Relaxed structures from a DFT study of an adlayer of atomic I on Pt(111)

They can include metastable forms and reference structures, such as a clean host or a free molecule. Learned potentials proposed many of the starting structures, and made any amorphous part.

A slab (I7Pt76), relaxed in rev-vdW-DF2 with the first 38 atoms held:
83
Lattice="12.1874 0 0 -6.0937 10.5546 0 0 0 22.5" pbc="T T F"
Pt 0 0 6
Pt 4.811 0.555 6
Pt 9.622 1.111 6
Pt 2.245 1.667 6
Pt 7.056 2.222 6
Pt -0.321 2.777 6
Pt 4.49 3.333 6
Pt 9.301 3.889 6
Pt 1.924 4.444 6
Pt 6.735 5 6
Pt -0.641 5.555 6
Pt 4.169 6.111 6
Pt -3.207 6.666 6
Pt 1.604 7.222 6
Pt 6.414 7.777 6
Pt -0.962 8.333 6
Pt 3.849 8.888 6
Pt -3.528 9.444 6
Pt 1.283 9.999 6
Pt 3.207 0.37 8.283
Pt 8.018 0.926 8.283
Pt 0.641 1.481 8.283
Pt 5.452 2.037 8.283
Pt 10.263 2.592 8.283
Pt 2.886 3.148 8.283
Pt 7.697 3.703 8.283
Pt 0.321 4.259 8.283
Pt 5.132 4.814 8.283
Pt -2.245 5.37 8.283
Pt 2.566 5.925 8.283
Pt 7.377 6.481 8.283
Pt 0 7.036 8.283
Pt 4.811 7.592 8.283
Pt -2.566 8.147 8.283
Pt 2.245 8.703 8.283
Pt -5.132 9.258 8.283
Pt -0.321 9.814 8.283
Pt 4.49 10.369 8.283
Pt 6.415 0.735 10.527
Pt 11.232 1.299 10.534
Pt 6.103 3.506 10.543
Pt -1.286 4.071 10.521
Pt 3.528 4.627 10.518
Pt 0.964 5.755 10.55
Pt 5.771 6.283 10.524
Pt -1.6 6.842 10.538
Pt -4.157 7.967 10.523
Pt 5.445 9.08 10.524
Pt -1.919 9.638 10.537
Pt 2.873 10.171 10.534
Pt 1.606 0.177 10.613
Pt 3.842 1.857 10.584
Pt 8.666 2.406 10.572
Pt 1.286 2.938 10.552
Pt 8.329 5.189 10.601
Pt 3.214 7.403 10.605
Pt 0.642 8.503 10.591
Pt 0.057 0.005 12.847
Pt 4.791 0.542 12.836
Pt 9.598 1.137 12.819
Pt 7.058 2.239 12.846
Pt -0.294 2.763 12.821
Pt 4.458 3.287 12.828
Pt 1.925 4.436 12.793
Pt -0.614 5.56 12.824
Pt 4.133 6.138 12.839
Pt -3.228 6.614 12.842
Pt 6.416 7.773 12.765
Pt -0.911 8.329 12.832
Pt 3.83 8.825 12.847
Pt 1.305 9.967 12.842
Pt 9.294 3.869 12.886
Pt 6.784 5.007 12.861
Pt -3.561 9.489 12.851
Pt 2.243 1.694 12.979
Pt 1.595 7.188 12.979
I 5.154 4.854 14.996
I -2.641 8.14 14.996
I 4.544 10.279 14.997
I 6.447 0.743 15.056
I -1.309 4.047 15.066
I 2.242 1.789 15.581
I 1.59 7.09 15.581

A slab (I8Pt76), relaxed in rev-vdW-DF2 with the first 38 atoms held:
84
Lattice="12.1874 0 0 -6.0937 10.5546 0 0 0 22.5" pbc="T T F"
Pt 0 0 6
Pt 4.811 0.555 6
Pt 9.622 1.111 6
Pt 2.245 1.667 6
Pt 7.056 2.222 6
Pt -0.321 2.777 6
Pt 4.49 3.333 6
Pt 9.301 3.889 6
Pt 1.924 4.444 6
Pt 6.735 5 6
Pt -0.641 5.555 6
Pt 4.169 6.111 6
Pt -3.207 6.666 6
Pt 1.604 7.222 6
Pt 6.414 7.777 6
Pt -0.962 8.333 6
Pt 3.849 8.888 6
Pt -3.528 9.444 6
Pt 1.283 9.999 6
Pt 3.207 0.37 8.283
Pt 8.018 0.926 8.283
Pt 0.641 1.481 8.283
Pt 5.452 2.037 8.283
Pt 10.263 2.592 8.283
Pt 2.886 3.148 8.283
Pt 7.697 3.703 8.283
Pt 0.321 4.259 8.283
Pt 5.132 4.814 8.283
Pt -2.245 5.37 8.283
Pt 2.566 5.925 8.283
Pt 7.377 6.481 8.283
Pt 0 7.036 8.283
Pt 4.811 7.592 8.283
Pt -2.566 8.147 8.283
Pt 2.245 8.703 8.283
Pt -5.132 9.258 8.283
Pt -0.321 9.814 8.283
Pt 4.49 10.369 8.283
Pt 6.414 0.734 10.514
Pt 11.241 1.274 10.549
Pt 3.847 1.839 10.545
Pt 8.66 2.403 10.532
Pt -1.282 4.067 10.53
Pt 3.531 4.636 10.513
Pt 0.959 5.738 10.525
Pt -1.612 6.854 10.523
Pt -4.182 7.953 10.532
Pt 1.613 0.205 10.552
Pt 1.283 2.967 10.592
Pt 6.109 3.53 10.55
Pt 8.33 5.176 10.585
Pt 5.77 6.298 10.619
Pt 3.219 7.424 10.558
Pt 0.651 8.511 10.573
Pt 5.44 9.062 10.558
Pt -1.933 9.622 10.575
Pt 2.891 10.19 10.584
Pt -0.024 0.039 12.815
Pt 4.799 0.582 12.843
Pt 9.586 1.061 12.828
Pt 7.055 2.248 12.82
Pt -0.261 2.779 12.845
Pt 4.496 3.332 12.789
Pt 9.253 3.95 12.826
Pt 1.918 4.381 12.817
Pt -0.632 5.533 12.798
Pt -3.236 6.673 12.83
Pt 1.567 7.263 12.83
Pt -3.455 9.451 12.823
Pt 2.279 1.66 12.941
Pt 4.207 6.091 12.853
Pt 6.381 7.711 12.865
Pt -0.952 8.349 12.863
Pt 3.836 8.874 12.948
Pt 1.275 9.992 12.86
Pt 6.714 4.976 12.986
I -5.044 9.198 14.935
I 10.276 2.608 14.973
I 2.481 5.82 14.961
I 6.385 0.716 15.058
I -1.59 6.876 15.075
I 2.487 1.935 15.552
I 6.639 4.928 15.586
I 3.644 9.109 15.589

A slab (I8Pt76), relaxed in rev-vdW-DF2 with the first 38 atoms held:
84
Lattice="12.1874 0 0 -6.0937 10.5546 0 0 0 22.5" pbc="T T F"
Pt 0 0 6
Pt 4.811 0.555 6
Pt 9.622 1.111 6
Pt 2.245 1.667 6
Pt 7.056 2.222 6
Pt -0.321 2.777 6
Pt 4.49 3.333 6
Pt 9.301 3.889 6
Pt 1.924 4.444 6
Pt 6.735 5 6
Pt -0.641 5.555 6
Pt 4.169 6.111 6
Pt -3.207 6.666 6
Pt 1.604 7.222 6
Pt 6.414 7.777 6
Pt -0.962 8.333 6
Pt 3.849 8.888 6
Pt -3.528 9.444 6
Pt 1.283 9.999 6
Pt 3.207 0.37 8.283
Pt 8.018 0.926 8.283
Pt 0.641 1.481 8.283
Pt 5.452 2.037 8.283
Pt 10.263 2.592 8.283
Pt 2.886 3.148 8.283
Pt 7.697 3.703 8.283
Pt 0.321 4.259 8.283
Pt 5.132 4.814 8.283
Pt -2.245 5.37 8.283
Pt 2.566 5.925 8.283
Pt 7.377 6.481 8.283
Pt 0 7.036 8.283
Pt 4.811 7.592 8.283
Pt -2.566 8.147 8.283
Pt 2.245 8.703 8.283
Pt -5.132 9.258 8.283
Pt -0.321 9.814 8.283
Pt 4.49 10.369 8.283
Pt 11.246 1.283 10.54
Pt 8.641 2.412 10.543
Pt -1.279 4.073 10.524
Pt 3.549 4.609 10.545
Pt 0.967 5.73 10.522
Pt -1.606 6.863 10.519
Pt 3.216 7.404 10.525
Pt -4.171 7.965 10.529
Pt 5.437 9.067 10.546
Pt 2.893 10.203 10.545
Pt 1.619 0.203 10.556
Pt 6.418 0.723 10.552
Pt 3.842 1.844 10.559
Pt 1.286 2.969 10.598
Pt 6.107 3.544 10.552
Pt 8.339 5.185 10.578
Pt 5.773 6.303 10.608
Pt 0.642 8.512 10.554
Pt -1.924 9.643 10.614
Pt -0.027 0.049 12.821
Pt 9.621 1.093 12.806
Pt 7.138 2.246 12.815
Pt -0.266 2.792 12.839
Pt 4.487 3.363 12.814
Pt 9.28 3.978 12.826
Pt 1.918 4.386 12.838
Pt -0.614 5.544 12.798
Pt -3.214 6.699 12.825
Pt 1.585 7.248 12.788
Pt 6.392 7.731 12.838
Pt 4.798 0.499 12.88
Pt 4.222 6.115 12.856
Pt -0.936 8.343 12.881
Pt 3.866 8.884 12.851
Pt -3.486 9.446 12.861
Pt 1.276 10.018 12.866
Pt 2.263 1.647 12.962
Pt 6.751 5.012 12.976
I 5.592 1.925 14.961
I 10.29 2.716 15.003
I 2.616 5.77 15.003
I -5.24 9.163 14.984
I -1.502 6.912 15.088
I 2.55 9.553 15.211
I 2.053 1.878 15.608
I 6.868 5.228 15.599

A slab (I8Pt76), relaxed in rev-vdW-DF2 with the first 38 atoms held:
84
Lattice="12.1874 0 0 -6.0937 10.5546 0 0 0 22.5" pbc="T T F"
Pt 0 0 6
Pt 4.811 0.555 6
Pt 9.622 1.111 6
Pt 2.245 1.667 6
Pt 7.056 2.222 6
Pt -0.321 2.777 6
Pt 4.49 3.333 6
Pt 9.301 3.889 6
Pt 1.924 4.444 6
Pt 6.735 5 6
Pt -0.641 5.555 6
Pt 4.169 6.111 6
Pt -3.207 6.666 6
Pt 1.604 7.222 6
Pt 6.414 7.777 6
Pt -0.962 8.333 6
Pt 3.849 8.888 6
Pt -3.528 9.444 6
Pt 1.283 9.999 6
Pt 3.207 0.37 8.283
Pt 8.018 0.926 8.283
Pt 0.641 1.481 8.283
Pt 5.452 2.037 8.283
Pt 10.263 2.592 8.283
Pt 2.886 3.148 8.283
Pt 7.697 3.703 8.283
Pt 0.321 4.259 8.283
Pt 5.132 4.814 8.283
Pt -2.245 5.37 8.283
Pt 2.566 5.925 8.283
Pt 7.377 6.481 8.283
Pt 0 7.036 8.283
Pt 4.811 7.592 8.283
Pt -2.566 8.147 8.283
Pt 2.245 8.703 8.283
Pt -5.132 9.258 8.283
Pt -0.321 9.814 8.283
Pt 4.49 10.369 8.283
Pt 6.413 0.735 10.513
Pt 11.24 1.274 10.549
Pt 3.846 1.839 10.545
Pt 8.659 2.404 10.532
Pt 6.108 3.531 10.549
Pt -1.283 4.067 10.53
Pt 3.53 4.636 10.512
Pt 0.958 5.738 10.525
Pt -1.613 6.854 10.523
Pt -4.183 7.953 10.532
Pt 1.612 0.205 10.552
Pt 1.282 2.967 10.592
Pt 8.329 5.177 10.585
Pt 5.769 6.298 10.619
Pt 3.217 7.424 10.558
Pt 0.65 8.511 10.573
Pt 5.439 9.063 10.558
Pt -1.934 9.623 10.576
Pt 2.89 10.19 10.584
Pt 12.162 0.039 12.816
Pt 4.797 0.584 12.843
Pt 9.584 1.061 12.828
Pt 7.052 2.249 12.819
Pt -0.264 2.779 12.844
Pt 4.494 3.333 12.788
Pt 9.25 3.951 12.826
Pt 1.916 4.382 12.817
Pt -0.635 5.533 12.797
Pt -3.237 6.674 12.83
Pt 1.564 7.263 12.83
Pt -3.456 9.452 12.823
Pt 2.276 1.66 12.941
Pt 4.205 6.092 12.853
Pt 6.379 7.711 12.864
Pt -0.953 8.35 12.863
Pt 3.834 8.874 12.948
Pt 1.272 9.992 12.859
Pt 6.712 4.976 12.986
I -5.045 9.195 14.935
I 10.273 2.608 14.973
I 2.478 5.821 14.961
I 6.382 0.716 15.057
I -1.591 6.878 15.076
I 2.478 1.938 15.553
I 6.635 4.927 15.586
I 3.645 9.11 15.59

A slab (I9Pt76), relaxed in rev-vdW-DF2 with the first 38 atoms held:
85
Lattice="12.1874 0 0 -6.0937 10.5546 0 0 0 22.5" pbc="T T F"
Pt 0 0 6
Pt 4.811 0.555 6
Pt 9.622 1.111 6
Pt 2.245 1.667 6
Pt 7.056 2.222 6
Pt -0.321 2.777 6
Pt 4.49 3.333 6
Pt 9.301 3.889 6
Pt 1.924 4.444 6
Pt 6.735 5 6
Pt -0.641 5.555 6
Pt 4.169 6.111 6
Pt -3.207 6.666 6
Pt 1.604 7.222 6
Pt 6.414 7.777 6
Pt -0.962 8.333 6
Pt 3.849 8.888 6
Pt -3.528 9.444 6
Pt 1.283 9.999 6
Pt 3.207 0.37 8.283
Pt 8.018 0.926 8.283
Pt 0.641 1.481 8.283
Pt 5.452 2.037 8.283
Pt 10.263 2.592 8.283
Pt 2.886 3.148 8.283
Pt 7.697 3.703 8.283
Pt 0.321 4.259 8.283
Pt 5.132 4.814 8.283
Pt -2.245 5.37 8.283
Pt 2.566 5.925 8.283
Pt 7.377 6.481 8.283
Pt 0 7.036 8.283
Pt 4.811 7.592 8.283
Pt -2.566 8.147 8.283
Pt 2.245 8.703 8.283
Pt -5.132 9.258 8.283
Pt -0.321 9.814 8.283
Pt 4.49 10.369 8.283
Pt 1.605 0.187 10.52
Pt 6.391 0.736 10.55
Pt 11.204 1.3 10.544
Pt 6.099 3.493 10.545
Pt 5.77 6.29 10.519
Pt -1.598 6.848 10.52
Pt -4.169 7.96 10.511
Pt 0.662 8.532 10.546
Pt 3.837 1.86 10.607
Pt 8.674 2.429 10.55
Pt 1.286 2.971 10.559
Pt -1.264 4.082 10.607
Pt 3.518 4.619 10.558
Pt 8.346 5.174 10.568
Pt 0.976 5.728 10.558
Pt 3.206 7.385 10.603
Pt 5.443 9.07 10.569
Pt -1.919 9.634 10.566
Pt 2.902 10.161 10.551
Pt 9.682 1.113 12.806
Pt 2.262 1.662 12.849
Pt 7.024 2.27 12.806
Pt 6.822 5.011 12.803
Pt -0.651 5.538 12.848
Pt 4.161 6.122 12.847
Pt -3.179 6.666 12.812
Pt 6.403 7.746 12.808
Pt -1.018 8.4 12.802
Pt -3.544 9.464 12.812
Pt 1.258 9.944 12.809
Pt 6.064 10.468 12.804
Pt -0.347 2.825 12.856
Pt 4.461 3.282 12.861
Pt 1.659 7.217 12.855
Pt 4.789 0.557 12.96
Pt 9.32 3.904 12.962
Pt 1.927 4.437 12.965
Pt 3.853 8.864 12.959
I 8.016 0.921 14.896
I 0.478 1.331 14.968
I 5.336 4.743 14.97
I -0.057 7.232 14.965
I -4.173 7.964 15.052
I 4.491 0.584 15.579
I 9.486 4.132 15.58
I 1.92 4.436 15.646
I 3.972 8.581 15.576

A slab (I9Pt76), relaxed in rev-vdW-DF2 with the first 38 atoms held:
85
Lattice="12.1874 0 0 -6.0937 10.5546 0 0 0 22.5" pbc="T T F"
Pt 0 0 6
Pt 4.811 0.555 6
Pt 9.622 1.111 6
Pt 2.245 1.667 6
Pt 7.056 2.222 6
Pt -0.321 2.777 6
Pt 4.49 3.333 6
Pt 9.301 3.889 6
Pt 1.924 4.444 6
Pt 6.735 5 6
Pt -0.641 5.555 6
Pt 4.169 6.111 6
Pt -3.207 6.666 6
Pt 1.604 7.222 6
Pt 6.414 7.777 6
Pt -0.962 8.333 6
Pt 3.849 8.888 6
Pt -3.528 9.444 6
Pt 1.283 9.999 6
Pt 3.207 0.37 8.283
Pt 8.018 0.926 8.283
Pt 0.641 1.481 8.283
Pt 5.452 2.037 8.283
Pt 10.263 2.592 8.283
Pt 2.886 3.148 8.283
Pt 7.697 3.703 8.283
Pt 0.321 4.259 8.283
Pt 5.132 4.814 8.283
Pt -2.245 5.37 8.283
Pt 2.566 5.925 8.283
Pt 7.377 6.481 8.283
Pt 0 7.036 8.283
Pt 4.811 7.592 8.283
Pt -2.566 8.147 8.283
Pt 2.245 8.703 8.283
Pt -5.132 9.258 8.283
Pt -0.321 9.814 8.283
Pt 4.49 10.369 8.283
Pt 1.617 0.188 10.52
Pt 6.395 0.737 10.55
Pt 11.208 1.289 10.537
Pt 8.671 2.427 10.54
Pt 1.306 2.977 10.549
Pt 6.097 3.498 10.545
Pt -1.255 4.067 10.536
Pt 8.334 5.191 10.545
Pt 5.759 6.3 10.525
Pt -1.588 6.854 10.534
Pt -4.167 7.966 10.513
Pt 0.661 8.525 10.545
Pt 3.844 1.863 10.609
Pt 3.516 4.634 10.559
Pt 0.963 5.739 10.603
Pt 3.197 7.388 10.627
Pt 5.444 9.072 10.57
Pt -1.909 9.633 10.579
Pt 2.899 10.156 10.553
Pt 9.694 1.106 12.812
Pt 2.293 1.674 12.848
Pt 7.029 2.276 12.812
Pt -0.314 2.819 12.794
Pt 9.315 3.872 12.832
Pt 6.831 5.029 12.8
Pt -3.171 6.692 12.801
Pt 6.408 7.757 12.813
Pt -3.499 9.468 12.817
Pt 1.282 9.992 12.803
Pt 6.088 10.475 12.797
Pt 4.474 3.309 12.856
Pt -0.614 5.554 12.867
Pt 4.146 6.155 12.864
Pt 1.618 7.241 12.927
Pt -0.968 8.366 12.856
Pt 4.822 0.566 12.968
Pt 1.941 4.465 12.976
Pt 3.853 8.884 12.98
I 8.135 1.177 14.984
I 0.555 1.334 14.957
I 5.338 4.809 14.968
I -4.181 8.048 15.057
I -1.925 4.681 15.183
I 0.302 7.961 15.161
I 4.515 0.728 15.578
I 1.925 4.524 15.633
I 4.077 8.712 15.599

A slab (I9Pt76), relaxed in rev-vdW-DF2 with the first 38 atoms held:
85
Lattice="12.1874 0 0 -6.0937 10.5546 0 0 0 22.5" pbc="T T F"
Pt 0 0 6
Pt 4.811 0.555 6
Pt 9.622 1.111 6
Pt 2.245 1.667 6
Pt 7.056 2.222 6
Pt -0.321 2.777 6
Pt 4.49 3.333 6
Pt 9.301 3.889 6
Pt 1.924 4.444 6
Pt 6.735 5 6
Pt -0.641 5.555 6
Pt 4.169 6.111 6
Pt -3.207 6.666 6
Pt 1.604 7.222 6
Pt 6.414 7.777 6
Pt -0.962 8.333 6
Pt 3.849 8.888 6
Pt -3.528 9.444 6
Pt 1.283 9.999 6
Pt 3.207 0.37 8.283
Pt 8.018 0.926 8.283
Pt 0.641 1.481 8.283
Pt 5.452 2.037 8.283
Pt 10.263 2.592 8.283
Pt 2.886 3.148 8.283
Pt 7.697 3.703 8.283
Pt 0.321 4.259 8.283
Pt 5.132 4.814 8.283
Pt -2.245 5.37 8.283
Pt 2.566 5.925 8.283
Pt 7.377 6.481 8.283
Pt 0 7.036 8.283
Pt 4.811 7.592 8.283
Pt -2.566 8.147 8.283
Pt 2.245 8.703 8.283
Pt -5.132 9.258 8.283
Pt -0.321 9.814 8.283
Pt 4.49 10.369 8.283
Pt 1.609 0.202 10.547
Pt 6.43 0.741 10.518
Pt 3.859 1.838 10.533
Pt 8.674 2.409 10.519
Pt 3.528 4.633 10.536
Pt 0.956 5.735 10.52
Pt 5.786 6.315 10.545
Pt -4.152 7.933 10.549
Pt 0.658 8.505 10.52
Pt -1.94 9.61 10.534
Pt 11.234 1.287 10.602
Pt 1.267 2.964 10.566
Pt 6.081 3.522 10.559
Pt -1.284 4.061 10.595
Pt 8.333 5.174 10.59
Pt -1.6 6.837 10.578
Pt 3.23 7.406 10.588
Pt 5.443 9.08 10.552
Pt 2.892 10.18 10.575
Pt -0.03 0.053 12.848
Pt 4.81 0.576 12.783
Pt 2.235 1.647 12.844
Pt 7.026 2.221 12.805
Pt 4.503 3.33 12.838
Pt 1.934 4.443 12.808
Pt 1.641 7.245 12.816
Pt 6.422 7.754 12.803
Pt -0.953 8.245 12.806
Pt -3.439 9.426 12.805
Pt 1.357 10.004 12.808
Pt 9.633 1.127 12.871
Pt 9.315 3.886 12.875
Pt 6.765 5.004 12.876
Pt -0.635 5.508 12.874
Pt 4.17 6.136 12.872
Pt -0.315 2.777 12.999
Pt -3.18 6.629 12.954
Pt 3.871 8.91 12.963
I 1.054 5.91 15.048
I -5.001 9.418 14.953
I -0.318 9.743 14.971
I 8.397 2.427 15.062
I 3.379 2.467 15.149
I 5.505 5.654 15.167
I -0.321 2.587 15.644
I -2.906 6.473 15.569
I 3.628 9.057 15.581

A slab (I10Pt76), relaxed in rev-vdW-DF2 with the first 38 atoms held:
86
Lattice="12.1874 0 0 -6.0937 10.5546 0 0 0 22.5" pbc="T T F"
Pt 0 0 6
Pt 4.811 0.555 6
Pt 9.622 1.111 6
Pt 2.245 1.667 6
Pt 7.056 2.222 6
Pt -0.321 2.777 6
Pt 4.49 3.333 6
Pt 9.301 3.889 6
Pt 1.924 4.444 6
Pt 6.735 5 6
Pt -0.641 5.555 6
Pt 4.169 6.111 6
Pt -3.207 6.666 6
Pt 1.604 7.222 6
Pt 6.414 7.777 6
Pt -0.962 8.333 6
Pt 3.849 8.888 6
Pt -3.528 9.444 6
Pt 1.283 9.999 6
Pt 3.207 0.37 8.283
Pt 8.018 0.926 8.283
Pt 0.641 1.481 8.283
Pt 5.452 2.037 8.283
Pt 10.263 2.592 8.283
Pt 2.886 3.148 8.283
Pt 7.697 3.703 8.283
Pt 0.321 4.259 8.283
Pt 5.132 4.814 8.283
Pt -2.245 5.37 8.283
Pt 2.566 5.925 8.283
Pt 7.377 6.481 8.283
Pt 0 7.036 8.283
Pt 4.811 7.592 8.283
Pt -2.566 8.147 8.283
Pt 2.245 8.703 8.283
Pt -5.132 9.258 8.283
Pt -0.321 9.814 8.283
Pt 4.49 10.369 8.283
Pt 6.427 0.762 10.53
Pt 11.248 1.315 10.543
Pt 3.849 1.833 10.537
Pt 3.528 4.607 10.518
Pt 8.349 5.188 10.514
Pt 0.943 5.73 10.533
Pt 3.229 7.413 10.523
Pt 0.645 8.501 10.523
Pt 5.477 9.063 10.538
Pt -1.959 9.624 10.533
Pt 2.881 10.194 10.524
Pt 1.594 0.192 10.625
Pt 8.68 2.416 10.583
Pt 1.282 2.967 10.593
Pt 6.102 3.51 10.592
Pt -1.263 4.08 10.619
Pt 5.777 6.279 10.566
Pt -1.612 6.861 10.58
Pt -4.185 7.97 10.627
Pt 4.819 0.572 12.775
Pt 9.623 1.19 12.812
Pt 1.889 4.412 12.815
Pt 4.241 6.061 12.789
Pt 1.569 7.266 12.773
Pt -1.006 8.312 12.808
Pt 3.84 8.815 12.773
Pt 1.361 10.03 12.779
Pt 2.249 1.633 12.902
Pt 4.534 3.324 12.851
Pt 9.356 3.908 12.86
Pt 6.75 4.966 12.858
Pt -3.219 6.691 12.867
Pt -6.044 10.531 12.852
Pt 7.086 2.224 12.969
Pt -0.301 2.765 12.981
Pt -0.629 5.592 12.976
Pt 6.401 7.744 12.981
Pt -3.527 9.433 12.995
I 2.656 6.031 14.929
I -0.109 9.624 14.946
I 4.321 10.316 14.905
I 8.382 5.169 14.997
I 3.527 2.384 15.138
I -0.337 2.644 15.619
I -3.53 9.47 15.631
I 7.261 2.109 15.66
I -0.644 6.115 15.657
I 5.888 7.377 15.653

A slab (I10Pt76), relaxed in rev-vdW-DF2 with the first 38 atoms held:
86
Lattice="12.1874 0 0 -6.0937 10.5546 0 0 0 22.5" pbc="T T F"
Pt 0 0 6
Pt 4.811 0.555 6
Pt 9.622 1.111 6
Pt 2.245 1.667 6
Pt 7.056 2.222 6
Pt -0.321 2.777 6
Pt 4.49 3.333 6
Pt 9.301 3.889 6
Pt 1.924 4.444 6
Pt 6.735 5 6
Pt -0.641 5.555 6
Pt 4.169 6.111 6
Pt -3.207 6.666 6
Pt 1.604 7.222 6
Pt 6.414 7.777 6
Pt -0.962 8.333 6
Pt 3.849 8.888 6
Pt -3.528 9.444 6
Pt 1.283 9.999 6
Pt 3.207 0.37 8.283
Pt 8.018 0.926 8.283
Pt 0.641 1.481 8.283
Pt 5.452 2.037 8.283
Pt 10.263 2.592 8.283
Pt 2.886 3.148 8.283
Pt 7.697 3.703 8.283
Pt 0.321 4.259 8.283
Pt 5.132 4.814 8.283
Pt -2.245 5.37 8.283
Pt 2.566 5.925 8.283
Pt 7.377 6.481 8.283
Pt 0 7.036 8.283
Pt 4.811 7.592 8.283
Pt -2.566 8.147 8.283
Pt 2.245 8.703 8.283
Pt -5.132 9.258 8.283
Pt -0.321 9.814 8.283
Pt 4.49 10.369 8.283
Pt 6.421 0.701 10.536
Pt 11.228 1.271 10.534
Pt 3.839 1.841 10.529
Pt 8.636 2.39 10.518
Pt 1.281 2.947 10.524
Pt 6.104 3.541 10.53
Pt -1.278 4.074 10.501
Pt -1.599 6.868 10.505
Pt 3.201 7.401 10.543
Pt 3.551 4.635 10.576
Pt 8.342 5.2 10.553
Pt 0.986 5.727 10.569
Pt 5.795 6.305 10.551
Pt -4.173 7.988 10.598
Pt 0.666 8.501 10.619
Pt 5.458 9.087 10.558
Pt -1.921 9.635 10.595
Pt 2.896 10.168 10.616
Pt 1.606 0.176 10.652
Pt 4.796 0.48 12.829
Pt 9.584 1.079 12.845
Pt 7.104 2.23 12.766
Pt -0.322 2.774 12.769
Pt 4.477 3.364 12.798
Pt 9.274 3.945 12.763
Pt -0.616 5.523 12.789
Pt 4.161 6.05 12.827
Pt -3.208 6.704 12.834
Pt 6.499 7.824 12.841
Pt 2.219 1.636 12.884
Pt 1.913 4.419 12.857
Pt 6.758 5.029 12.929
Pt -0.928 8.302 12.864
Pt 3.797 8.918 12.855
Pt 12.154 0.026 12.989
Pt 1.616 7.159 12.982
Pt -3.503 9.466 13.025
Pt 1.264 9.969 12.971
I 5.43 2.03 14.89
I 4.841 7.571 14.885
I 9.892 2.708 15.008
I -1.634 6.608 14.999
I 1.891 3.08 15.171
I 7.031 5.069 15.619
I 1.354 10.073 15.606
I 11.861 0.173 15.684
I 1.7 6.623 15.674
I -3.266 9.458 15.652

A slab (I10Pt76), relaxed in rev-vdW-DF2 with the first 38 atoms held:
86
Lattice="12.1874 0 0 -6.0937 10.5546 0 0 0 22.5" pbc="T T F"
Pt 0 0 6
Pt 4.811 0.555 6
Pt 9.622 1.111 6
Pt 2.245 1.667 6
Pt 7.056 2.222 6
Pt -0.321 2.777 6
Pt 4.49 3.333 6
Pt 9.301 3.889 6
Pt 1.924 4.444 6
Pt 6.735 5 6
Pt -0.641 5.555 6
Pt 4.169 6.111 6
Pt -3.207 6.666 6
Pt 1.604 7.222 6
Pt 6.414 7.777 6
Pt -0.962 8.333 6
Pt 3.849 8.888 6
Pt -3.528 9.444 6
Pt 1.283 9.999 6
Pt 3.207 0.37 8.283
Pt 8.018 0.926 8.283
Pt 0.641 1.481 8.283
Pt 5.452 2.037 8.283
Pt 10.263 2.592 8.283
Pt 2.886 3.148 8.283
Pt 7.697 3.703 8.283
Pt 0.321 4.259 8.283
Pt 5.132 4.814 8.283
Pt -2.245 5.37 8.283
Pt 2.566 5.925 8.283
Pt 7.377 6.481 8.283
Pt 0 7.036 8.283
Pt 4.811 7.592 8.283
Pt -2.566 8.147 8.283
Pt 2.245 8.703 8.283
Pt -5.132 9.258 8.283
Pt -0.321 9.814 8.283
Pt 4.49 10.369 8.283
Pt 6.422 0.701 10.536
Pt 11.229 1.271 10.535
Pt 3.839 1.841 10.529
Pt 8.636 2.39 10.518
Pt 1.281 2.947 10.526
Pt 6.104 3.541 10.53
Pt -1.277 4.075 10.501
Pt -1.599 6.869 10.505
Pt 3.202 7.401 10.543
Pt 3.551 4.634 10.576
Pt 8.342 5.2 10.553
Pt 0.986 5.726 10.57
Pt 5.795 6.305 10.551
Pt -4.173 7.989 10.599
Pt 0.667 8.501 10.619
Pt 5.459 9.087 10.558
Pt -1.921 9.636 10.595
Pt 2.896 10.168 10.615
Pt 1.606 0.176 10.652
Pt 4.797 0.48 12.829
Pt 9.585 1.077 12.844
Pt 7.107 2.23 12.764
Pt -0.321 2.774 12.77
Pt 4.479 3.365 12.799
Pt 9.274 3.947 12.761
Pt -0.615 5.523 12.789
Pt 4.162 6.051 12.827
Pt -3.208 6.705 12.835
Pt 6.5 7.824 12.842
Pt 2.221 1.637 12.885
Pt 1.914 4.419 12.859
Pt 6.759 5.03 12.929
Pt -0.929 8.303 12.863
Pt 3.798 8.917 12.854
Pt 12.156 0.026 12.989
Pt 1.616 7.159 12.983
Pt -3.503 9.468 13.026
Pt 1.265 9.968 12.971
I 5.435 2.032 14.889
I 4.842 7.571 14.886
I 9.904 2.71 15.002
I -1.633 6.604 14.999
I 1.894 3.081 15.173
I 7.035 5.066 15.619
I 1.357 10.074 15.606
I 11.864 0.17 15.683
I 1.701 6.625 15.677
I -3.256 9.457 15.652
